Relaxed structures: AuBi on amorphous SiO2

The learned potential PET-MAD made the oxide and the electrode by melting and quenching. DFT then relaxed the atoms toward forces of 0.1 eV/Å.

A periodic stack of oxide and electrode (Au23Bi23O68Si34), relaxed in r2SCAN:
148
Lattice="10.5 0 0 0 10.5 0 0 0 26.9539" pbc="T T T"
O 6.719 7.195 0.022
O 5.099 5.082 0.309
Si 3.347 8.226 0.419
Si 4.953 3.517 0.684
O 6.471 2.949 0.784
O 9.139 3.693 0.78
Si 0.056 4.503 0.917
Si 5.702 6.415 1.001
O 1.35 3.568 1.205
O 7.185 9.562 1.174
O 4.464 7.416 1.264
O 2.682 9.279 1.433
Si 7.907 2.946 1.553
O 8.334 1.407 1.737
O 2.247 1.296 2.022
O 3.985 3.362 1.983
Si 2.433 2.887 2.197
O 10.365 5.509 2.169
O 6.54 5.998 2.323
Si 7.936 10.449 2.297
Si 2.483 10.322 2.635
O 9.285 9.673 2.687
O 7.607 3.655 2.986
Si 7.175 5.121 3.532
O 1.254 9.804 3.526
O 6.986 0.133 3.589
O 2.12 3.333 3.713
Si 10.112 6.009 3.682
O 10.427 7.571 3.746
O 3.733 10.44 3.663
Si 10.319 9.155 3.802
O 8.551 5.778 4.1
O 4.696 7.326 4.301
O 6.005 4.998 4.666
O 0.683 5.314 4.684
O 10.469 1.608 4.791
Si 1.939 4.34 4.958
Si 6.7 0.106 5.179
O 3.348 5.11 5.232
Si 4.753 5.912 5.162
Si 3.828 0.196 5.264
O 9.809 9.587 5.284
O 5.299 0.888 5.5
O 6.448 9.043 5.618
Si 5.06 8.188 5.679
Si 9.597 0.607 5.805
O 2.554 1.031 5.794
O 7.986 0.795 5.936
Si 1.141 1.81 5.971
O 3.881 9.25 6.021
O 1.523 3.366 6.203
O 5.096 6.779 6.551
O 0.119 1.038 7.051
Bi 9.852 6.837 8.88
Bi 2.093 5.626 9.368
Bi 7.805 10.39 9.648
Bi 5.747 2.522 9.777
Bi 1.166 9.356 9.801
Au 3.648 7.945 9.895
Bi 1.529 2.254 10.036
Bi 5.582 5.685 10.143
Bi 8.908 3.322 10.179
Au 6.27 8.379 10.718
Bi 4.458 0 11.016
Au 8.191 6.206 11.04
Au 9.848 0.777 11.351
Au 0.373 6.918 11.655
Au 2.117 4.325 11.865
Au 7.112 1.764 12.162
Au 4.735 3.302 12.348
Bi 8.394 8.558 12.746
Au 1.039 9.442 12.683
Bi 2.986 7.225 12.765
Bi 9.593 4.588 12.967
Bi 1.574 1.816 13.339
Bi 6.394 5.589 13.291
Au 5.709 8.26 13.82
Au 3.597 10.166 13.753
Au 9.009 0.65 13.972
Au 3.254 4.892 14.286
Bi 6.211 0.488 14.626
Au 0.794 6.413 14.638
Au 4.117 2.408 14.977
Au 10.089 2.698 15.278
Au 8.946 7.479 15.514
Bi 1.357 9.201 15.521
Bi 7.332 3.388 15.693
Au 3.181 7.045 16.118
Au 1.864 3.676 16.301
Au 6.654 8.408 16.637
Au 4.037 9.747 16.575
Bi 8.853 10.165 16.62
Bi 9.905 5.094 16.833
Au 4.336 4.685 17.064
Au 6.95 5.779 17.167
Bi 3.508 1.791 17.771
Bi 4.807 7.262 18.412
Bi 6.166 3.237 18.621
Bi 5.972 10.426 18.57
O 10.348 7.535 19.636
O 0.691 2.11 20.295
O 0.196 4.878 20.483
O 1.445 9.893 20.543
Si 0.404 8.622 20.771
Si 10.213 6.382 20.852
Si 1.373 0.918 21.212
Si 0.111 3.391 21.156
O 9.558 9.303 21.373
O 9.075 3.05 21.463
O 8.729 6.275 21.524
O 2.721 1.666 21.787
O 0.719 7.334 21.795
O 6.532 2.83 22.122
O 3.566 6.985 22.279
O 6.37 7.386 22.286
O 8.221 0.688 22.422
Si 8.048 2.272 22.421
O 0.397 0.711 22.508
O 0.977 3.456 22.537
O 3.394 4.343 22.6
Si 9.552 10.311 22.629
Si 7.683 6.529 22.742
Si 2.511 2.975 22.785
Si 4.941 7.482 23.056
O 7.049 5.174 23.327
Si 3.353 5.766 23.401
Si 6.648 3.654 23.562
O 4.794 8.967 23.652
O 8.04 2.861 23.965
O 8.435 7.259 23.965
O 9.593 9.598 24.053
O 4.723 6.28 24.19
O 2.87 2.465 24.274
O 5.381 3.366 24.484
O 2.149 5.735 24.487
O 4.79 0.769 24.84
Si 9.43 8.194 24.824
Si 4.295 2.28 25.016
O 0.357 7.501 25.02
Si 5.001 9.696 25.077
O 6.508 9.45 25.596
Si 1.313 6.414 25.716
O 3.973 9.086 26.156
O 8.833 8.516 26.291
O 0.408 5.323 26.513
O 4.12 2.652 26.562
O 2.28 7.169 26.774
Si 7.306 8.688 26.775

A periodic stack of oxide and electrode (Au23Bi23O68Si34), relaxed in r2SCAN:
148
Lattice="10.5 0 0 0 10.5 0 0 0 27.8012" pbc="T T T"
O 4.564 2.179 0.096
O 7.515 9.033 0.702
Si 8.902 8.196 0.822
Si 6.03 9.562 1.007
O 2.462 0.953 1.063
O 9.863 9.273 1.508
Si 5.13 1.998 1.596
O 5.899 0.575 1.671
O 9.123 6.835 1.714
O 5.52 8.412 2.002
O 0.277 0.982 2.242
O 5.762 3.426 2.155
O 1.264 6.652 2.318
O 3.468 5.034 2.422
Si 1.857 1.328 2.553
O 3.827 2.268 2.654
Si 9.817 10.316 2.717
Si 10.223 6.286 2.794
Si 4.374 3.819 3
O 10.163 4.678 3
Si 2.63 6.27 3.121
O 8.357 0.408 3.202
O 1.453 2.774 3.261
O 3.649 7.492 3.385
Si 5.173 8.02 3.501
O 2.421 0.224 3.634
Si 0.115 3.429 3.943
O 10.414 9.583 4.025
O 9.243 2.607 4.24
O 6.141 6.918 4.246
O 9.867 6.925 4.237
O 5.386 9.369 4.386
Si 8.272 1.339 4.559
O 4.569 4.09 4.557
O 2.123 5.867 4.581
O 6.724 1.75 4.957
Si 2.706 0.199 5.234
O 3.838 1.391 5.388
O 0.689 3.842 5.418
Si 10.304 9.985 5.585
O 9.02 0.488 5.755
Si 9.712 7.044 5.838
Si 5.38 1.618 5.94
Si 1.558 5.124 5.88
Si 6.499 6.767 5.85
O 1.224 0.228 5.96
O 3.442 9.418 5.973
Si 5.08 9.374 5.993
O 8.113 6.67 6.127
Si 4.536 4.358 6.162
O 10.012 8.572 6.342
O 5.638 5.519 6.44
O 0.4 6.115 6.534
O 2.984 4.697 6.635
O 5.826 8.073 6.593
O 5.662 0.208 6.718
O 5.18 2.99 6.797
Bi 7.933 3.339 9.216
Bi 0.278 2.028 9.666
Bi 5.542 7.35 9.741
Bi 1.692 6.102 9.845
Bi 8.808 7.339 9.763
Bi 1.464 9.117 9.774
Bi 4.718 0.02 10.508
Au 9.88 4.806 10.618
Au 9.516 10.032 10.624
Au 4.174 5.12 10.712
Au 7.388 1.162 10.875
Au 7.11 5.145 11.207
Au 2.538 3.009 11.418
Au 7.209 8.814 11.69
Au 2.295 0.27 11.971
Bi 5.315 2.874 11.966
Au 2.605 6.62 12.599
Bi 10.328 1.835 12.684
Au 0.622 8.669 12.741
Bi 5.583 6.78 13.041
Au 0.679 4.626 13.155
Au 5.491 10.393 13.172
Bi 8.431 4.607 13.667
Au 7.703 1.758 13.838
Bi 8.64 9.477 14.171
Bi 3.16 1.007 14.603
Bi 3.127 4.307 14.583
Au 10.126 6.942 14.562
Bi 2.836 8.342 14.854
Au 5.927 8.658 15.318
Au 6.279 3.543 15.372
Au 5.815 0.849 15.745
Au 5.649 6.037 16.035
Bi 10.062 2.129 16.244
Au 0.615 4.893 16.235
Bi 8.533 6.099 16.925
Au 9.742 8.838 16.941
Au 1.285 0.039 16.969
Au 2.275 2.821 16.989
Bi 1.533 7.355 17.418
Bi 4.739 3.986 17.815
Bi 7.307 9.669 17.751
Bi 4.03 0.657 17.948
Bi 4.691 7.877 17.886
Au 6.675 1.976 18.189
Bi 8.956 3.397 18.648
O 8.863 9.478 20.335
O 1.255 8.663 20.858
O 6.835 7.943 21.164
Si 10.321 9.372 21.166
O 0.212 0.43 21.339
O 4.065 8.463 21.376
O 2.485 6.451 21.536
Si 2.49 8.059 21.731
Si 8.014 8.959 21.668
O 5.051 6.035 21.812
Si 5.405 7.631 21.899
O 0.801 2.791 22.259
Si 3.592 5.656 22.436
O 9.489 8.573 22.376
O 3.073 4.135 22.471
Si 0.314 1.309 22.663
O 7.266 9.894 22.792
Si 1.642 3.82 23.18
O 2.239 8.367 23.316
O 0.776 5.164 23.521
O 5.644 8.024 23.459
O 9.473 1.237 23.637
O 1.225 0.551 23.823
O 3.608 6.257 23.955
Si 6.541 9.214 24.101
O 1.94 3.113 24.596
Si 2.793 7.514 24.601
Si 10.42 0.583 24.842
O 9.653 6.835 24.836
Si 0.419 5.824 24.98
O 5.537 10.167 24.952
O 7.664 8.575 25.078
O 10.03 9.616 25.375
O 1.616 6.814 25.467
Si 9.173 8.226 25.551
O 3.612 8.479 25.595
O 0.102 1.742 25.978
Si 1.056 3.082 25.952
O 0.276 4.529 26
Si 4.39 9.816 26.069
O 3.315 0.516 26.336
O 2.133 2.86 27.13
O 9.28 7.837 27.112
Si 3.081 1.609 27.524
O 5.146 9.536 27.469
